Relaxed structures from a DFT study of these cases:
- Al on In's site with added H near the interface of amorphous HfO2 on amorphous In3GaZn2O8
- Al on In's site near the interface of amorphous HfO2 on amorphous In3GaZn2O8

They can include metastable forms and reference structures, such as a clean host or a free molecule. Learned potentials proposed many of the starting structures, and made any amorphous part.

A periodic cell (AlGa10Hf40In29O160Zn20), relaxed in r2SCAN:
260
Lattice="11 0 0 0 11 0 0 0 26.6804" pbc="T T T"
O 4.346 5.751 0.332
In 1.72 9.261 0.261
O 5.055 0.021 0.515
Ga 0.843 4.09 0.749
O 3.472 8.273 0.727
O 10.512 5.403 0.916
In 9.623 1.845 0.955
Zn 5.059 1.884 1.095
O 0.396 7.8 1.128
O 7.01 5.307 1.43
Zn 6.901 7.396 1.426
O 7.407 9.668 1.48
O 8.848 7.349 1.59
In 9.609 9.399 1.789
O 0.588 2.623 1.923
O 0.698 10.232 1.898
In 1.888 0.969 1.988
O 1.945 5.063 1.987
In 4.862 9.52 1.962
In 3.659 6.519 2.115
Zn 7.216 0.428 2.285
In 8.887 5.264 2.347
O 3.574 2.174 2.448
Ga 0.732 6.465 2.405
O 9.231 0.415 2.475
O 6.438 2.287 2.5
Zn 5.925 4.126 2.453
O 9.153 3.204 2.78
O 5.386 7.622 2.765
O 3.127 10.425 2.937
Zn 3.033 3.821 3.321
O 2.111 7.358 3.292
O 4.611 5.034 3.469
O 5.777 10.723 3.547
O 10.508 5.93 3.666
In 1.524 9.266 3.693
Zn 4.228 0.859 3.866
O 10.255 9.101 3.883
Zn 7.743 2.453 3.974
In 0.016 3.393 4.004
O 7.891 5.624 4.249
O 0.704 1.282 4.272
In 9.944 0.143 4.508
In 5.772 6.582 4.672
In 9.233 7.386 4.658
O 1.869 3.997 4.817
O 8.002 0.705 4.938
O 7.28 8.104 4.886
In 6.636 9.957 5.323
O 3.506 1.341 5.535
O 7.056 3.11 5.694
O 9.816 3.674 5.658
O 3.831 6.928 5.663
O 1.852 9.369 5.749
Ga 8.103 4.656 5.868
In 1.546 1.086 6.244
In 2.618 5.289 6.278
O 4.752 9.725 6.349
O 6.321 5.52 6.382
O 10.636 0.032 6.514
O 9.942 7.893 6.536
Ga 3.349 8.494 6.5
Zn 5.514 3.614 6.929
Ga 4.279 0.423 6.96
In 7.642 1.441 6.959
Zn 0.317 9.168 6.976
O 7.475 10.369 7.201
O 5.584 1.601 7.449
O 8.823 5.295 7.472
O 3.857 4.306 7.579
O 1.081 5.489 7.618
In 10.602 3.962 7.693
O 2.746 0.274 7.946
O 0.869 2.221 7.925
Ga 9.176 7.036 7.933
O 9.091 2.33 8.088
Zn 6.389 6.084 8.185
O 2.807 8.074 8.211
In 10.325 0.588 8.571
O 7.578 7.572 8.742
O 0.487 9.767 8.844
O 6.337 4.124 8.87
Zn 1.514 6.758 9.073
In 7.05 9.686 9.091
O 10.421 7.007 9.284
Zn 2.162 1.869 9.354
Zn 5.458 1.328 9.477
In 2.622 9.71 9.537
In 4.33 4.468 9.63
O 5.03 10.398 9.572
O 7.325 1.234 9.742
O 9.057 10.05 9.747
In 8.04 3.359 9.776
O 10.062 4.225 9.814
O 5.327 6.535 9.829
O 3.993 2.434 9.891
Ga 10.487 8.813 10.265
O 10.477 1.2 10.534
O 2.883 5.913 10.455
O 1.232 8.077 10.718
O 2.36 0.365 10.8
Ga 9.836 5.9 10.776
Al 4.112 7.123 10.978
In 7.098 7.091 11
O 1.689 2.998 11.142
O 8.025 5.268 11.178
O 6.7 9.092 11.183
In 8.572 0.575 11.287
O 9.198 7.66 11.342
O 3.717 8.795 11.292
Ga 5.134 10.051 11.516
In 10.649 3.034 11.621
O 8.532 2.703 11.795
Zn 0.774 0.347 11.883
In 3.551 1.889 11.941
O 4.07 4.025 12.092
In 2.067 4.811 12.123
O 10.76 9.705 12.133
O 5.407 0.838 12.202
O 10.91 5.255 12.166
O 5.16 6.749 12.449
In 1.277 8.274 12.79
Zn 8.109 4.232 12.922
In 9.082 8.789 13.122
O 8.041 10.695 13.063
O 10.796 1.486 13.162
Ga 4.979 5.082 13.25
O 2.208 6.455 13.47
O 2.587 0.975 13.579
O 5.115 9.807 13.585
O 6.432 4.152 13.784
O 1.204 3.861 13.936
O 10.623 7.528 13.945
Zn 5.78 8.01 13.937
O 7.626 7.596 13.951
Hf 6.308 0.382 14.193
O 9.267 4.622 14.408
Hf 0.075 5.62 14.398
Zn 3.343 10.348 14.364
Zn 9.727 0.708 14.684
Hf 1.151 1.999 14.707
O 2.223 8.754 14.662
O 4.311 5.294 14.977
O 5.214 1.94 15.061
O 8.017 0.435 15.411
Hf 3.087 6.954 15.384
O 0.431 10.922 15.382
Zn 8.295 6.711 15.505
O 4.864 7.952 15.649
O 10.399 2.402 15.69
Hf 5.833 3.903 15.756
O 1.514 5.802 15.965
O 5.745 10.713 16.101
O 2.452 2.395 16.222
O 10.018 5.98 16.266
O 3.055 10.746 16.297
O 7.496 2.826 16.373
Hf 9.268 3.897 16.417
O 6.96 5.461 16.36
Hf 1.323 9.739 16.676
Hf 4.312 1.226 16.814
O 7.638 7.956 16.998
Hf 5.791 8.923 17.169
Hf 7.79 0.952 17.33
O 4.668 3.412 17.321
O 2.473 7.839 17.295
O 10.78 8.303 17.386
O 0.103 4.101 17.619
Hf 0.619 6.434 17.703
O 9.472 10.699 17.661
Hf 1.989 3.33 17.909
O 8.614 4.654 18.214
O 5.924 1.274 18.276
O 9.215 2.077 18.288
Hf 7.07 6.022 18.329
Hf 9.013 8.822 18.32
O 5.288 7.381 18.404
O 4.478 9.891 18.51
O 7.201 10.035 18.485
O 1.266 10.672 18.479
O 3.347 1.897 18.661
O 2.172 5.169 18.757
O 0.88 2.135 19.133
Hf 10.465 0.564 19.245
O 5.97 4.819 19.329
Hf 5.225 3.002 19.422
Hf 10.026 3.679 19.447
Hf 3.586 8.146 19.354
O 10.659 5.871 19.524
O 8.328 7.2 19.475
O 1.465 7.711 19.736
O 9.992 9.487 19.996
Hf 5.884 10.695 20.014
Hf 2.487 0.676 20.073
O 6.816 2.435 20.482
O 4.508 1.037 20.707
O 9.81 1.943 20.73
O 8.694 4.515 20.741
Hf 1.513 5.776 20.66
O 3.612 6.591 20.665
O 2.707 9.705 20.72
O 5.077 9.039 20.901
O 0.629 0.183 21.012
O 4.287 3.693 21.133
O 0.47 3.994 21.052
Hf 9.278 6.362 21.142
Hf 0.69 9.076 21.188
O 7.324 10.658 21.36
O 2.293 1.928 21.705
O 0.087 6.986 21.892
Hf 7.469 3.474 21.982
Hf 0.313 2.145 22.086
O 8.01 7.629 22.086
Hf 4.394 5.495 22.213
O 6.408 5.204 22.384
O 2.254 5.638 22.55
Hf 4.141 2.149 22.641
Hf 3.9 9.134 22.579
Hf 8.197 9.542 22.658
O 1.955 8.567 22.817
O 10.212 9.409 22.796
O 4.192 0.032 23.106
O 8.859 5.394 23.092
O 6.178 2.356 23.248
O 8.88 2.627 23.278
O 4.799 7.372 23.274
O 4.032 4.055 23.623
O 0.603 0.675 23.729
O 0.427 3.252 23.819
Hf 7.253 6.599 23.802
Hf 1.345 6.876 23.833
O 8.608 10.935 24.248
O 7.269 8.661 24.264
O 3.205 1.836 24.548
Hf 9.719 4.213 24.539
Hf 7.517 1.716 24.683
Hf 10.499 10.257 24.689
O 6.127 0.196 24.924
O 10.927 5.914 24.912
O 3.735 9.205 24.858
O 5.752 5.796 24.998
O 2.799 6.312 25.06
O 0.578 8.511 25.241
Hf 4.12 0.125 25.257
Hf 1.171 1.9 25.273
O 8.046 3.518 25.5
O 8.393 6.281 25.502
Hf 3.866 4.322 25.596
Hf 4.483 7.39 25.593
Hf 7.277 9.902 26.079
O 10.836 0.576 26.201
O 10.602 3.136 26.206
O 9.282 9.159 26.22
O 2.176 3.513 26.286
Zn 6.763 4.7 26.306
O 5.293 3.149 26.355
Hf 10.024 7.118 26.358
O 2.381 0.324 26.511
O 7.929 0.969 26.64
O 6.04 8.297 26.56

A periodic cell (AlGa10Hf40In29O160Zn20, charge +2), relaxed in r2SCAN:
260
Lattice="11 0 0 0 11 0 0 0 26.6804" pbc="T T T"
O 4.337 5.732 0.327
In 1.71 9.235 0.252
O 5.05 0.016 0.504
Ga 0.827 4.079 0.739
O 3.464 8.255 0.72
O 10.501 5.393 0.923
In 9.621 1.827 0.953
Zn 5.066 1.884 1.059
O 0.391 7.786 1.133
O 6.99 5.297 1.429
Zn 6.893 7.38 1.405
O 7.393 9.652 1.471
O 8.839 7.34 1.576
In 9.588 9.39 1.791
In 1.888 0.949 1.912
O 0.576 2.602 1.915
In 4.86 9.505 1.938
O 0.676 10.223 1.885
O 1.93 5.052 1.98
In 3.645 6.509 2.106
Zn 7.202 0.432 2.232
In 8.87 5.268 2.341
O 3.557 2.164 2.381
Zn 5.9 4.12 2.45
Ga 0.717 6.451 2.407
O 9.208 0.404 2.489
O 6.399 2.276 2.514
O 9.122 3.2 2.764
O 5.382 7.612 2.759
O 3.116 10.416 2.902
Zn 3.003 3.795 3.253
O 2.099 7.337 3.307
O 4.578 5.021 3.474
O 5.772 10.715 3.525
O 10.496 5.92 3.678
In 1.512 9.259 3.659
Zn 4.231 0.873 3.784
O 10.243 9.085 3.895
Zn 7.724 2.431 3.966
In 10.966 3.378 3.966
O 7.879 5.639 4.243
O 0.62 1.284 4.29
In 9.914 0.106 4.532
In 5.781 6.582 4.634
In 9.252 7.376 4.701
O 1.844 3.91 4.773
O 7.294 8.092 4.94
O 7.991 0.701 4.967
In 6.623 9.952 5.287
O 3.473 1.363 5.444
O 9.765 3.672 5.631
O 7.022 3.111 5.684
O 3.833 6.921 5.65
O 1.837 9.371 5.718
Ga 8.069 4.658 5.847
In 2.604 5.265 6.132
In 1.519 1.16 6.192
O 4.73 9.726 6.339
O 6.288 5.513 6.354
Ga 3.329 8.493 6.429
O 9.973 7.917 6.599
O 10.662 10.993 6.568
Ga 4.25 0.451 6.842
Zn 5.455 3.645 6.883
In 7.58 1.45 6.963
Zn 0.386 9.168 7.034
O 7.393 10.376 7.198
O 5.513 1.637 7.406
O 1.001 5.479 7.418
O 3.777 4.332 7.542
O 8.808 5.323 7.465
In 10.546 3.948 7.629
O 2.728 0.346 7.87
O 0.824 2.239 7.914
Ga 9.219 7.029 7.969
O 9.056 2.333 8.072
Zn 6.36 6.106 8.137
O 2.706 8.14 8.155
In 10.306 0.609 8.546
O 6.274 4.183 8.838
Zn 1.524 6.692 8.789
O 7.58 7.534 8.759
In 6.943 9.629 9.037
O 0.511 9.696 9.017
Zn 2.117 1.968 9.329
Zn 5.363 1.369 9.406
O 10.556 7.077 9.371
In 2.742 9.861 9.41
In 4.266 4.536 9.577
O 4.97 10.43 9.552
O 7.226 1.329 9.67
In 7.978 3.408 9.72
O 8.938 10.097 9.676
O 10.011 4.258 9.76
O 5.147 6.569 9.757
O 3.934 2.509 9.868
Ga 10.261 8.87 10.217
O 2.64 6.083 10.394
O 10.379 1.174 10.522
O 2.34 0.448 10.748
Ga 9.741 5.886 10.755
In 6.924 7.019 10.97
Al 3.959 7.162 10.989
O 1.594 3.046 11.129
O 7.941 5.251 11.139
O 6.605 9.064 11.147
In 8.409 0.639 11.209
O 9.066 7.659 11.24
O 3.57 8.846 11.179
Ga 5.047 10.065 11.511
In 10.56 3.012 11.588
Zn 0.724 0.34 11.757
O 8.471 2.712 11.764
In 3.524 1.947 11.914
O 10.803 9.57 11.944
O 3.933 4.133 12.014
In 1.913 4.917 12.017
O 5.363 0.855 12.167
O 10.713 5.194 12.168
O 5.141 6.741 12.343
Zn 8.033 4.23 12.911
In 8.71 8.763 12.969
O 7.964 10.702 12.972
O 1.398 6.902 13.085
O 10.868 1.433 13.166
Ga 4.886 5.099 13.226
O 2.816 6.617 13.38
O 5.049 9.824 13.544
O 2.594 1.047 13.6
O 6.335 4.127 13.713
In 0.718 8.894 13.681
O 7.415 7.441 13.831
O 1.226 4.074 13.903
Zn 5.62 7.999 13.879
O 10.119 7.609 14.09
Hf 6.283 0.397 14.195
O 9.247 4.484 14.39
Hf 10.886 5.719 14.357
Zn 3.363 10.432 14.431
Hf 1.214 2.243 14.594
Zn 9.826 0.625 14.76
O 2.373 8.745 14.884
O 5.201 1.934 15.032
O 4.332 5.287 15.003
O 0.268 10.319 15.203
O 8.028 0.39 15.363
Zn 8.21 6.771 15.463
Hf 3.192 6.957 15.523
O 10.515 2.286 15.683
Hf 5.852 3.894 15.728
O 4.936 7.96 15.675
O 1.403 6.011 15.802
O 5.703 10.703 16.065
O 2.449 2.49 16.18
O 7.512 2.78 16.308
O 6.954 5.45 16.341
O 9.925 5.917 16.252
O 2.949 10.862 16.32
Hf 9.283 3.82 16.413
Hf 4.325 1.243 16.825
Hf 1.388 9.621 16.817
O 7.668 7.968 16.974
Hf 5.828 8.937 17.206
Hf 7.81 0.92 17.305
O 4.703 3.385 17.298
O 2.534 7.877 17.384
O 10.8 8.23 17.434
O 0.114 4.091 17.566
O 9.51 10.681 17.635
Hf 0.541 6.327 17.665
Hf 1.996 3.3 17.923
O 9.231 2.071 18.23
O 8.616 4.612 18.177
O 5.949 1.262 18.258
Hf 7.085 6.005 18.314
Hf 9.035 8.806 18.328
O 5.32 7.383 18.404
O 4.494 9.902 18.505
O 7.226 10.042 18.473
O 1.269 10.645 18.524
O 3.354 1.882 18.651
O 2.146 5.183 18.671
O 0.871 2.115 19.115
Hf 10.459 0.551 19.26
O 5.983 4.808 19.309
Hf 5.25 2.994 19.427
Hf 10.02 3.667 19.445
Hf 3.621 8.15 19.409
O 10.652 5.852 19.507
O 8.338 7.184 19.457
O 1.498 7.726 19.8
O 9.992 9.493 19.997
Hf 5.893 10.704 20.025
Hf 2.493 0.679 20.099
O 6.832 2.418 20.475
Hf 1.521 5.785 20.646
O 3.633 6.53 20.62
O 4.514 1.037 20.704
O 9.8 1.945 20.707
O 8.684 4.507 20.713
O 2.719 9.723 20.75
O 5.077 9.035 20.9
O 0.623 0.189 21.02
O 0.478 3.984 21.02
O 4.3 3.681 21.122
Hf 9.274 6.349 21.151
Hf 0.696 9.077 21.212
O 7.336 10.649 21.355
O 2.29 1.933 21.709
O 0.085 6.967 21.883
Hf 7.479 3.465 21.985
Hf 0.302 2.144 22.088
O 8.008 7.618 22.077
Hf 4.399 5.488 22.212
O 6.411 5.191 22.378
O 2.256 5.642 22.527
Hf 4.144 2.152 22.646
Hf 3.898 9.139 22.602
Hf 8.197 9.53 22.661
O 1.956 8.56 22.828
O 10.209 9.392 22.8
O 4.193 0.039 23.105
O 8.858 5.373 23.072
O 6.184 2.349 23.238
O 8.891 2.614 23.269
O 4.794 7.361 23.258
O 4.026 4.049 23.613
O 0.591 0.673 23.72
O 0.431 3.255 23.809
Hf 7.251 6.585 23.798
Hf 1.34 6.859 23.831
O 7.263 8.645 24.259
O 8.606 10.922 24.25
Hf 9.715 4.209 24.541
O 3.206 1.839 24.552
Hf 7.514 1.706 24.681
Hf 10.496 10.249 24.694
O 3.745 9.197 24.848
O 6.127 0.187 24.916
O 10.927 5.901 24.914
O 5.749 5.79 24.991
O 2.796 6.294 25.048
O 0.571 8.495 25.237
Hf 4.121 0.121 25.251
Hf 1.163 1.898 25.259
O 8.04 3.509 25.488
O 8.397 6.259 25.488
Hf 3.855 4.305 25.59
Hf 4.478 7.373 25.586
Hf 7.272 9.886 26.069
O 10.833 0.573 26.199
O 10.594 3.127 26.198
O 9.278 9.15 26.217
O 5.302 3.14 26.323
O 2.17 3.496 26.291
Zn 6.758 4.688 26.301
Hf 10.02 7.11 26.356
O 2.371 0.295 26.488
O 7.916 0.961 26.649
O 6.028 8.289 26.554

A periodic cell (AlGa10Hf40In29O160Zn20, charge +2), relaxed in r2SCAN:
260
Lattice="11 0 0 0 11 0 0 0 26.6804" pbc="T T T"
In 1.71 9.225 0.244
O 4.331 5.714 0.335
O 5.052 10.992 0.504
Ga 0.825 4.063 0.735
O 3.454 8.234 0.732
In 9.616 1.814 0.943
O 10.503 5.381 0.924
Zn 5.058 1.863 1.037
O 0.387 7.774 1.132
O 6.978 5.28 1.435
Zn 6.892 7.371 1.41
O 7.402 9.625 1.47
O 8.838 7.319 1.593
In 9.588 9.375 1.787
In 1.872 0.938 1.92
O 0.557 2.594 1.908
In 4.855 9.478 1.936
O 0.673 10.207 1.884
O 1.924 5.021 1.996
In 3.644 6.484 2.115
Zn 7.196 0.414 2.202
In 8.86 5.247 2.332
O 3.545 2.156 2.351
Zn 5.884 4.095 2.438
Ga 0.711 6.43 2.396
O 9.202 0.393 2.485
O 6.363 2.244 2.534
O 9.1 3.181 2.771
O 5.381 7.585 2.769
O 3.119 10.407 2.899
Zn 2.994 3.764 3.262
O 2.093 7.307 3.309
O 4.572 4.989 3.489
O 5.787 10.684 3.518
In 1.523 9.237 3.645
Zn 4.269 0.875 3.732
O 10.503 5.876 3.676
O 10.247 9.071 3.895
Zn 7.708 2.391 3.964
In 10.948 3.393 3.952
O 0.633 1.288 4.248
O 7.889 5.612 4.249
In 9.93 0.106 4.51
In 5.796 6.547 4.642
In 9.254 7.355 4.683
O 1.841 3.83 4.806
O 7.298 8.065 4.942
O 7.998 0.666 4.983
In 6.632 9.924 5.287
O 3.509 1.405 5.383
O 3.851 6.876 5.648
O 7.045 3.08 5.693
O 9.781 3.657 5.654
O 1.845 9.301 5.7
Ga 8.089 4.635 5.855
In 1.538 1.296 6.144
In 2.624 5.224 6.12
O 4.721 9.711 6.31
O 6.319 5.49 6.377
Ga 3.34 8.453 6.414
O 10.685 0.051 6.534
O 9.965 7.909 6.58
Ga 4.255 0.453 6.76
Zn 5.485 3.609 6.853
Zn 0.353 9.2 6.944
In 7.603 1.413 6.973
O 7.37 10.34 7.225
O 5.532 1.581 7.414
O 1.018 5.467 7.396
O 3.798 4.247 7.505
O 8.82 5.321 7.484
In 10.548 3.957 7.658
O 2.732 0.391 7.782
O 0.839 2.27 7.916
Ga 9.251 7.031 7.975
O 9.05 2.321 8.106
Zn 6.478 6.054 8.173
O 2.776 8.106 8.163
In 10.346 0.616 8.539
O 6.323 4.12 8.838
Zn 1.573 6.659 8.765
O 7.637 7.529 8.808
O 0.508 9.698 8.909
In 6.96 9.627 9.084
Zn 2.117 1.99 9.346
In 2.694 9.913 9.285
Zn 5.367 1.28 9.392
O 10.607 7.065 9.366
In 4.311 4.45 9.529
O 7.226 1.223 9.725
O 8.977 10.079 9.688
O 4.871 10.342 9.686
In 8.005 3.358 9.767
O 10.037 4.246 9.809
O 5.264 6.519 9.775
O 3.973 2.448 9.88
Ga 10.309 8.858 10.162
O 2.719 5.878 10.307
O 10.427 1.165 10.518
O 2.346 0.435 10.684
Ga 9.803 5.89 10.786
Al 3.995 6.987 10.888
O 2.928 8.434 10.991
O 1.643 3.012 11.124
In 7.009 7.06 11.066
In 8.489 0.602 11.249
O 7.993 5.269 11.176
O 6.57 9.066 11.154
O 9.138 7.682 11.275
In 10.622 3.001 11.642
Ga 5.151 10.174 11.633
Zn 0.79 0.315 11.785
O 8.511 2.703 11.786
O 0.068 9.445 11.84
In 3.553 1.923 11.924
O 4.022 4.103 12.026
In 2.009 4.821 12.099
O 3.498 9.219 12.123
O 5.465 0.929 12.235
O 10.884 5.305 12.169
O 5.04 6.799 12.38
Zn 8.07 4.238 12.928
In 1.365 8.35 13.003
O 8.158 10.617 13.013
O 10.843 1.391 13.117
In 9.083 8.729 13.097
Ga 4.923 5.12 13.237
O 2.208 6.496 13.434
O 2.626 0.982 13.549
O 6.376 4.179 13.743
O 5.237 9.882 13.679
O 7.591 7.471 13.816
O 1.169 3.865 13.901
Zn 5.782 8.03 13.942
O 10.614 7.585 13.959
Hf 6.364 0.464 14.264
O 9.265 4.595 14.382
Hf 0.05 5.622 14.404
Zn 3.399 10.39 14.408
Zn 9.793 0.662 14.692
Hf 1.18 1.992 14.697
O 2.273 8.763 14.813
O 4.289 5.303 14.968
O 5.186 1.949 15.056
O 8.077 0.412 15.378
O 0.496 10.894 15.351
Zn 8.243 6.698 15.483
Hf 3.115 6.955 15.467
O 10.42 2.384 15.643
O 4.892 7.97 15.647
Hf 5.824 3.903 15.747
O 1.491 5.82 15.939
O 2.451 2.407 16.212
O 9.99 5.966 16.236
O 5.828 10.784 16.161
O 7.489 2.796 16.306
O 6.933 5.462 16.349
O 3.094 10.759 16.32
Hf 9.265 3.866 16.408
Hf 1.351 9.729 16.709
Hf 4.332 1.242 16.858
O 7.655 7.977 16.945
Hf 5.808 8.939 17.193
Hf 7.788 0.921 17.322
O 4.687 3.412 17.318
O 2.518 7.812 17.334
O 10.81 8.292 17.372
O 0.091 4.093 17.595
O 9.483 10.689 17.638
Hf 0.606 6.408 17.712
Hf 1.972 3.316 17.916
O 8.597 4.635 18.183
O 5.942 1.283 18.305
O 9.204 2.073 18.253
Hf 7.064 6.015 18.331
Hf 9.029 8.81 18.304
O 5.314 7.389 18.401
O 4.491 9.895 18.516
O 7.217 10.026 18.492
O 1.28 10.675 18.484
O 3.348 1.9 18.667
O 2.154 5.16 18.738
O 0.867 2.127 19.123
Hf 10.46 0.554 19.245
O 5.966 4.827 19.339
Hf 5.232 3.008 19.445
Hf 10.007 3.67 19.442
Hf 3.594 8.14 19.378
O 10.644 5.859 19.507
O 8.328 7.197 19.452
O 1.462 7.7 19.738
O 10 9.481 19.973
Hf 5.887 10.694 20.033
Hf 2.488 0.67 20.087
O 6.812 2.44 20.503
O 4.504 1.029 20.716
O 9.797 1.935 20.709
O 8.671 4.513 20.717
Hf 1.503 5.766 20.661
O 3.608 6.569 20.652
O 2.701 9.695 20.722
O 5.072 9.031 20.907
O 0.621 0.176 21.006
O 0.453 3.984 21.038
O 4.271 3.684 21.133
Hf 9.264 6.353 21.14
Hf 0.683 9.065 21.19
O 7.33 10.655 21.367
O 2.282 1.921 21.708
O 0.076 6.969 21.882
Hf 7.475 3.475 22.001
Hf 0.297 2.133 22.081
O 7.998 7.613 22.082
Hf 4.383 5.484 22.215
O 6.394 5.192 22.388
O 2.244 5.626 22.542
Hf 4.134 2.141 22.646
Hf 3.887 9.119 22.588
Hf 8.182 9.526 22.666
O 1.942 8.55 22.815
O 10.196 9.395 22.788
O 4.178 0.017 23.106
O 8.842 5.363 23.079
O 6.174 2.348 23.252
O 8.881 2.602 23.28
O 4.783 7.354 23.274
O 4.018 4.042 23.618
O 0.586 0.659 23.718
O 0.425 3.241 23.809
Hf 7.241 6.578 23.801
Hf 1.334 6.855 23.833
O 7.252 8.636 24.267
O 8.594 10.911 24.264
Hf 9.712 4.192 24.538
O 3.2 1.824 24.552
Hf 7.5 1.7 24.686
Hf 10.489 10.239 24.686
O 6.117 0.175 24.917
O 10.914 5.894 24.91
O 3.72 9.18 24.858
O 5.741 5.78 24.999
O 2.783 6.285 25.061
Hf 4.111 0.102 25.246
O 0.563 8.486 25.235
Hf 1.159 1.885 25.255
O 8.043 3.495 25.503
O 8.383 6.255 25.5
Hf 3.854 4.292 25.591
Hf 4.466 7.36 25.589
Hf 7.263 9.871 26.067
O 10.825 0.561 26.196
O 10.592 3.117 26.195
O 9.273 9.134 26.219
O 5.307 3.127 26.319
O 2.167 3.483 26.289
Zn 6.759 4.684 26.298
Hf 10.014 7.099 26.353
O 2.365 0.285 26.49
O 6.014 8.278 26.564
O 7.896 0.95 26.666
